Relaxed surfaces of Y3Al5O12 (Ia-3d)

Miller indices refer to the conventional cell with roughly a = 12.0 Å. A slab's termination, or an adsorbate's site, needn't be the most stable one. Unless it was free, the lattice is the bulk crystal's, which may come from another functional.

A (100) slab (40 Al, 96 O and 24 Y atoms), relaxed in r2SCAN with the first 68 atoms held:
160
Lattice="12.0105 0 0 0 12.0105 0 0 0 27.3105" pbc="T T F"
O 1.789 0.368 11.549
O 10.222 5.637 11.549
O 4.216 6.374 11.549
O 7.794 11.642 11.549
O 11.405 1.789 11.785
O 0.605 4.216 11.785
O 6.61 7.794 11.785
O 5.4 10.222 11.785
Al 0 0 12.154
Al 6.005 0 12.154
Al 3.003 1.501 12.154
Y 9.008 1.501 12.154
Y 3.003 4.504 12.154
Al 9.008 4.504 12.154
Al 0 6.005 12.154
Al 6.005 6.005 12.154
Al 3.003 7.507 12.154
Y 9.008 7.507 12.154
Y 3.003 10.509 12.154
Al 9.008 10.509 12.154
O 6.61 1.789 12.522
O 5.4 4.216 12.522
O 11.405 7.794 12.522
O 0.605 10.222 12.522
O 4.216 0.368 12.759
O 7.794 5.637 12.759
O 1.789 6.374 12.759
O 10.222 11.642 12.759
O 2.397 2.634 13.368
O 9.613 3.371 13.368
O 3.608 8.639 13.368
O 8.403 9.376 13.368
Y 0 3.003 13.655
Al 6.005 3.003 13.655
Al 0 9.008 13.655
Y 6.005 9.008 13.655
O 0.368 0.605 13.943
O 11.642 5.4 13.943
O 5.637 6.61 13.943
O 6.374 11.405 13.943
O 8.639 1.214 14.551
O 3.371 4.791 14.551
O 9.376 7.219 14.551
O 2.634 10.797 14.551
O 4.791 2.397 14.788
O 7.219 3.608 14.788
O 1.214 8.403 14.788
O 10.797 9.613 14.788
Al 1.501 0 15.157
Y 4.504 0 15.157
Al 7.507 0 15.157
Y 10.509 0 15.157
Al 3.003 3.003 15.157
Al 9.008 3.003 15.157
Y 1.501 6.005 15.157
Al 4.504 6.005 15.157
Y 7.507 6.005 15.157
Al 10.509 6.005 15.157
Al 3.003 9.008 15.157
Al 9.008 9.008 15.157
O 10.797 2.397 15.525
O 1.214 3.608 15.525
O 7.219 8.403 15.525
O 4.791 9.613 15.525
O 2.634 1.214 15.762
O 9.376 4.791 15.762
O 3.371 7.219 15.762
O 8.639 10.797 15.762
O 5.763 1.062 7.727
O 6.248 4.943 7.727
O 0.243 7.067 7.727
O 11.768 10.948 7.727
Al 6.005 3.003 7.882
Al 0 9.008 7.882
O 3.13 1.294 8.481
O 8.88 4.712 8.481
O 2.875 7.299 8.481
O 9.135 10.717 8.481
Al 4.537 0.367 8.878
O 7.4 2.573 8.867
O 4.611 3.432 8.867
Al 7.474 5.638 8.878
Al 1.468 6.373 8.878
O 10.616 8.578 8.867
O 1.394 9.437 8.867
Al 10.542 11.643 8.878
Y 7.514 0.074 9.077
Y 4.496 5.931 9.077
Y 10.501 6.08 9.077
Y 1.509 11.936 9.077
O 9.578 1.188 9.265
Al 2.85 2.917 9.268
Al 9.16 3.088 9.268
O 2.432 4.817 9.265
O 8.437 7.194 9.265
Al 3.155 8.923 9.268
Al 8.856 9.093 9.268
O 3.573 10.822 9.265
O 1.183 2.263 9.546
O 10.828 3.742 9.546
O 4.822 8.268 9.546
O 7.188 9.747 9.546
O 5.606 0.621 10.33
O 6.404 5.384 10.33
O 0.399 6.626 10.33
O 11.612 11.39 10.33
Al 0 3.003 10.566
Al 6.005 9.008 10.566
Y 6.005 3.003 10.696
Y 0 9.008 10.696
O 3.549 2.688 10.983
O 8.462 3.317 10.983
O 2.456 8.693 10.983
O 9.554 9.322 10.983
O 6.379 0.637 16.303
O 5.632 5.368 16.303
O 11.637 6.642 16.303
O 0.374 11.373 16.303
Al 0 3.003 16.646
Al 6.005 9.008 16.646
Y 6.005 3.003 16.865
Y 0 9.008 16.865
O 8.421 2.628 16.973
O 3.59 3.377 16.973
O 9.595 8.633 16.973
O 2.416 9.383 16.973
O 10.223 0.425 17.553
O 1.788 5.58 17.553
O 7.793 6.431 17.553
O 4.217 11.585 17.553
O 0.454 1.742 17.862
O 11.557 4.264 17.862
O 5.551 7.747 17.862
O 6.459 10.269 17.862
Al 6.038 0.134 17.977
Al 5.972 5.872 17.977
Al 11.977 6.139 17.977
Al 0.033 11.877 17.977
Y 3.053 1.499 18.118
Y 8.958 4.506 18.118
Y 2.953 7.505 18.118
Y 9.058 10.511 18.118
Al 9.01 1.518 18.232
Al 3.001 4.487 18.232
Al 9.006 7.523 18.232
Al 3.004 10.492 18.232
O 5.238 1.65 18.48
O 6.772 4.355 18.48
O 0.767 7.656 18.48
O 11.244 10.36 18.48
O 7.763 0.33 18.692
O 4.247 5.675 18.692
O 10.253 6.335 18.692
O 1.758 11.681 18.692
O 9.833 2.647 19.348
O 2.178 3.358 19.348
O 8.183 8.652 19.348
O 3.827 9.363 19.348
Y 0 3.003 19.516
Y 6.005 9.008 19.516

A (411) slab (80 Al, 192 O and 48 Y atoms), relaxed in r2SCAN with the first 133 atoms held:
320
Lattice="16.9854 0 0 -8.4927 18.0157 0 0 0 28.4501" pbc="T T F"
O 5.772 1.854 11.917
O 4.935 7.253 11.896
O -0.837 13.729 11.898
Al 1.062 4.003 12.035
Y 9.554 4.003 12.035
Y -5.308 13.011 12.035
Al 3.185 13.011 12.035
O 3.242 14.778 12.017
O -7.804 16.576 12.008
O 10.018 6.261 12.191
O -3.409 14.541 12.185
O 0.167 17.068 12.182
O 14.432 3.669 12.307
Y 2.123 0.5 12.389
Y 10.616 0.5 12.389
Al 2.123 9.508 12.389
Al 10.616 9.508 12.389
O 5.939 15.348 12.47
O 8.66 1.949 12.596
O 5.083 4.476 12.593
O 1.525 12.756 12.586
Y 3.185 6.005 12.743
Al 11.677 6.005 12.743
Y 1.062 15.013 12.743
Al 9.554 15.013 12.743
O 0.688 2.44 12.77
O 11.735 4.239 12.76
O 7.656 5.287 12.88
O -3.558 11.764 12.881
O -2.721 17.163 12.861
O 1.693 7.918 13.028
O -1.004 8.646 13.034
O 12.572 1.757 13.138
Al 0 7.006 13.097
Al 8.493 7.006 13.097
O 4.414 12.255 13.055
Al -4.246 16.014 13.097
Al 4.246 16.014 13.097
O 1.004 5.366 13.159
O -1.693 6.094 13.165
O 3.558 2.248 13.312
O 9.33 8.725 13.313
O -5.772 14.865 13.332
O 5.251 9.773 13.433
O -0.688 11.572 13.423
Y -3.185 8.007 13.45
Al 5.308 8.007 13.45
Al -1.062 17.015 13.45
Y 7.431 17.015 13.45
O 15.46 1.257 13.607
O 11.902 9.536 13.6
O 8.325 12.063 13.597
O 2.553 16.68 13.723
Al -2.123 4.504 13.804
Al 6.37 4.504 13.804
Y -2.123 13.512 13.804
Y 6.37 13.512 13.804
O 2.553 10.343 13.886
O 6.967 7.751 14.002
O 8.325 14.96 14.011
O -5.083 17.487 14.008
Y 5.308 1.001 14.158
Al 13.801 1.001 14.158
Al -1.062 10.009 14.158
Y 7.431 10.009 14.158
O -0.688 15.452 14.185
O 5.251 17.25 14.176
O 0.837 0.283 14.295
O 12.051 6.759 14.297
O 11.214 12.158 14.276
O 6.8 2.914 14.444
O 9.497 3.642 14.45
Al 0 2.002 14.512
Al 8.493 2.002 14.512
O 4.079 7.251 14.47
Al -4.246 11.01 14.512
Al 4.246 11.01 14.512
O 7.488 0.362 14.574
O 10.186 1.09 14.58
O 4.414 14.769 14.554
O -0.837 3.721 14.729
O -2.721 9.861 14.748
O -3.558 15.26 14.727
O 3.242 4.769 14.848
O 9.181 6.568 14.839
Al 3.185 3.003 14.866
Y 11.677 3.003 14.866
Y 1.062 12.01 14.866
Al 9.554 12.01 14.866
O 13.576 4.532 15.016
O 0.167 7.059 15.013
O 1.525 14.268 15.022
O 5.939 11.676 15.138
Y 2.123 8.507 15.22
Y 10.616 8.507 15.22
Al -6.37 17.515 15.22
Al 2.123 17.515 15.22
O 5.939 5.339 15.301
O 1.525 2.747 15.417
O 0.167 9.956 15.427
O -3.409 12.483 15.424
Y 1.062 5.004 15.574
Al 9.554 5.004 15.574
O 9.181 10.447 15.601
O 3.242 12.246 15.591
Y -5.308 14.012 15.574
Al 3.185 14.012 15.574
O 13.428 1.755 15.712
O -2.721 7.154 15.692
O -0.837 13.294 15.711
O 4.414 2.246 15.886
Al 4.246 6.005 15.927
Al 12.739 6.005 15.927
Al 0 15.013 15.927
Al 8.493 15.013 15.927
O -6.8 15.925 15.859
O 7.488 16.653 15.865
O 4.079 9.764 15.969
O 9.497 13.373 15.99
O 6.8 14.101 15.996
O 12.051 10.255 16.143
O 0.837 16.732 16.144
O 11.214 4.857 16.163
O -0.688 1.563 16.254
Al -1.062 7.006 16.281
Y 7.431 7.006 16.281
Al -3.185 16.014 16.281
Y 5.308 16.014 16.281
O -3.242 17.78 16.264
O 8.325 2.055 16.428
O 6.967 9.264 16.437
O 3.409 17.543 16.431
O 2.553 6.672 16.554
O 12.893 5.043 7.708
O 7.478 13.852 8.107
Y 6.334 15.697 8.088
O 11.885 2.006 8.238
Al -2.836 6.085 8.294
Y 13.831 2.968 8.568
O -1.563 4.998 8.614
O 2.766 13.99 8.606
O 1.673 3.099 8.742
O 1.047 5.577 8.833
O 5.483 11.918 8.871
O -4.331 17.18 8.948
O -1.084 2.538 9.014
Al 0.035 4.031 9.005
O 5.026 17.186 9.037
Al 11.787 5.16 9.144
Al 7.098 12.485 9.137
O 11.849 6.968 9.188
O 0.731 8.704 9.228
Al 4.237 13.118 9.159
Y 3.288 4.918 9.293
O 5.023 6.369 9.323
O 8.831 9.049 9.382
Al 1.246 13.868 9.43
O -7.128 16.425 9.359
Al 10.914 1.517 9.505
O -2.616 7.376 9.452
Y 9.4 14.283 9.453
Al 2.049 1.713 9.64
Y 1.871 10.485 9.631
Y 10.444 10.547 9.637
O 8.748 11.99 9.572
O 10.172 4.964 9.683
O 5.072 14.587 9.721
Al 1.072 7.025 9.808
O 0.63 12.359 9.849
Al -5.392 16.176 9.846
Y 3.229 16.083 9.883
O 1.72 17.936 9.931
O 5.72 9.034 10.026
O -5.517 14.394 9.971
O 7.529 15.617 10.007
O 4.863 3.746 10.098
Y 9.742 7.059 10.102
O 7.522 0.623 10.223
O 12.988 4.297 10.194
O 1.007 15.419 10.152
O -1.597 16.105 10.217
Al 4.448 7.739 10.289
O -4.623 11.489 10.327
O 0.809 0.783 10.42
O 2.751 6.945 10.366
Al 12.791 7.886 10.404
Al -0.063 17.121 10.386
Al 8.57 17.126 10.417
Al 7.433 8.947 10.477
O 3.459 12.227 10.48
Y -3.21 18.008 10.532
Al 13.829 0.019 10.567
O 13.665 1.761 10.583
O 3.385 1.542 10.709
O 7.805 3.607 10.661
Y -1.013 9.017 10.737
O -0.187 4.119 10.826
Y 6.337 5.245 10.845
O 11.163 8.76 10.864
O -1.581 11.202 10.862
Al 6.36 14.69 10.937
O 11.041 2.315 11.035
Y -2.011 5.496 11.033
O 3.292 9.514 11.009
O -0.167 6.971 11.127
O 6.849 12.974 11.056
O 6.993 17.839 11.113
O 7.827 7.392 11.233
Al -2.032 14.784 11.169
Al 7.42 2.04 11.306
O -3.218 9.17 11.251
Y 5.172 10.767 11.326
Al -3.262 10.963 11.305
Y 15.877 2.069 11.359
O 2.678 4.155 11.392
O 0.813 10.317 11.487
O -4.951 16.777 11.489
O 7.415 10.425 11.567
O 9.373 13.645 11.631
O 4.076 17.237 11.56
Al 4.288 3.003 11.684
Al 12.732 3.035 11.729
O 12.946 6.698 11.724
O 10.08 11.071 11.727
Al -0.114 11.977 11.702
Al 8.479 11.972 11.715
O 2.57 0.313 16.678
Y 6.296 3.562 16.709
O 8.246 4.824 16.682
Al 6.427 12.41 16.704
Al -2.152 12.488 16.701
O 11.865 7.497 16.811
O -1.52 15.727 16.79
Y 7.373 0.063 16.903
O -0.68 5.454 16.921
O 5.248 7.258 16.881
O 11.159 2.007 17.001
Y 14.842 3.442 16.96
Y -3.179 8.99 16.968
Al 5.305 8.993 17.028
Al 15.93 0.023 17.064
O 3.466 14.837 17.102
Al 12.818 1.093 17.22
O 9.367 8.401 17.206
O -4.406 15.316 17.239
O 4.488 4.793 17.346
O -0.974 8.389 17.329
Al 8.614 10.105 17.282
O -1.652 10.916 17.256
O 1.058 11.659 17.288
Al 4.12 1.045 17.431
O 1.746 9.081 17.429
Al 0.066 9.988 17.392
O 13.464 5.265 17.506
O 7.742 11.684 17.512
O 5.721 17.872 17.462
O -5.209 12.772 17.621
O 0.685 14.556 17.649
Al 9.576 2.05 17.675
Y 1.048 2.084 17.723
Al 11.659 11.016 17.721
O 5.003 12.467 17.673
Y 3.281 10.91 17.804
O 8.437 15.099 17.809
O 1.64 4.412 17.887
O 5.968 1.63 18.058
Al 2.178 7.452 18.148
Y 1.898 16.384 18.083
Y -6.57 16.54 18.139
O 13.318 2.47 18.23
Al 10.631 7.536 18.246
O 10.01 10.841 18.225
O -2.673 13.272 18.206
O -8.246 17.979 18.24
O 3.212 2.324 18.316
O 9.173 0.43 18.387
Al 4.228 13.814 18.396
O -0.561 3.357 18.469
Al 3.281 4.069 18.481
Y 11.673 4.133 18.534
Al 8.512 5.023 18.499
O 10.079 5.908 18.549
O 7.389 6.463 18.462
O 4.803 9.648 18.535
Al 1.071 12.971 18.483
Al -0.002 5.099 18.593
Y 9.451 13.017 18.555
Al -4.392 14.124 18.592
O 9.47 3.395 18.746
O -3.982 10.381 18.683
O 5.506 15.006 18.694
O -4.667 17.757 18.841
O -3.081 7.708 18.902
O 6.925 3.995 18.981
O 0.806 6.748 18.958
O 2.765 13.037 18.998
Al 7.185 14.742 18.996
Al 13.884 5.91 19.124
Y 5.289 6.193 19.065
Y -1.166 14.858 19.061
O -1.769 17.177 19.113
O 3.555 7.464 19.194
O -0.177 9.985 19.213
O -6.025 14.639 19.168
Al -3.425 16.81 19.427
Al 6.783 2.359 19.453
Y -1.833 11.251 19.545
O -1.415 5.77 19.559
O 11.35 8.396 19.573
O -0.269 12.96 19.612
Y -0.937 7.969 19.675
Al -4.03 8.944 19.819
O -3.352 15.143 19.789
Al -0.264 17.881 19.823
O 3.971 4.719 19.927
O 0.575 16.33 19.86
O 7.93 13.608 19.956
O 12.657 5.175 20.051
O 7.564 1.298 20.529
O -2.584 9.499 20.697
